Relaxed structures: Fm-3m Cu(111) on Fm-3m PtIn2(111)

3 cells of Cu(111) on 1 of PtIn2(111), with [11-2] along [10-1]; the film is strained by +3.3% and +3.3% in the plane and −2.2% along its normal. The learned potential PET-MAD placed the film on the substrate, for up to three pairs of terminations. DFT then relaxed up to 6 Å on each side of the interface, with the rest of the substrate held and the rest of the film rigid, and the same atoms of each slab alone.

The interface (Cu18In8Pt4), relaxed in r2SCAN+rVV10:
30
Lattice="4.5161 0 0 -2.2581 3.9111 0 0 0 38.4" pbc="T T F"
In 0.005 2.608 6.971
Pt 0.005 0 7.806
In 2.263 1.305 8.732
In 0.003 0.002 10.572
Pt 2.258 1.304 11.488
In 0 2.607 12.41
In 2.258 1.304 14.254
Pt -0.014 2.616 15.16
In 4.492 0.015 16.13
In 0.009 2.61 17.888
Pt 0.004 0.007 18.936
In 2.249 1.318 19.449
Cu -0.689 1.276 21.519
Cu 1.489 2.662 21.527
Cu -0.8 3.858 21.519
Cu 0.762 1.306 23.512
Cu 3.02 2.581 23.512
Cu 0.734 3.9 23.513
Cu 2.256 1.283 25.518
Cu -0.002 2.588 25.52
Cu 2.257 3.89 25.501
Cu 3.755 1.271 27.513
Cu 1.497 2.575 27.513
Cu -0.761 3.879 27.513
Cu 0.742 1.267 29.506
Cu 3 2.57 29.506
Cu 0.742 3.874 29.506
Cu 2.248 1.268 31.483
Cu -0.01 2.571 31.483
Cu 2.248 3.875 31.483

The strained slab of Fm-3m Cu(111) alone (Cu18), relaxed in r2SCAN+rVV10:
18
Lattice="4.5161 0 0 -2.2581 3.9111 0 0 0 23.04" pbc="T T F"
Cu -0.745 1.292 6.556
Cu 1.513 2.596 6.556
Cu -0.745 3.9 6.556
Cu 0.761 1.291 8.533
Cu -1.497 2.595 8.533
Cu 0.761 3.899 8.533
Cu 2.267 1.292 10.524
Cu 0.009 2.595 10.524
Cu -2.249 3.899 10.524
Cu -0.743 1.292 12.514
Cu 1.516 2.596 12.514
Cu -0.743 3.9 12.514
Cu 0.761 1.288 14.507
Cu 3.019 2.591 14.507
Cu 0.761 3.895 14.507
Cu 2.267 1.289 16.484
Cu 0.009 2.592 16.484
Cu -2.249 3.896 16.484
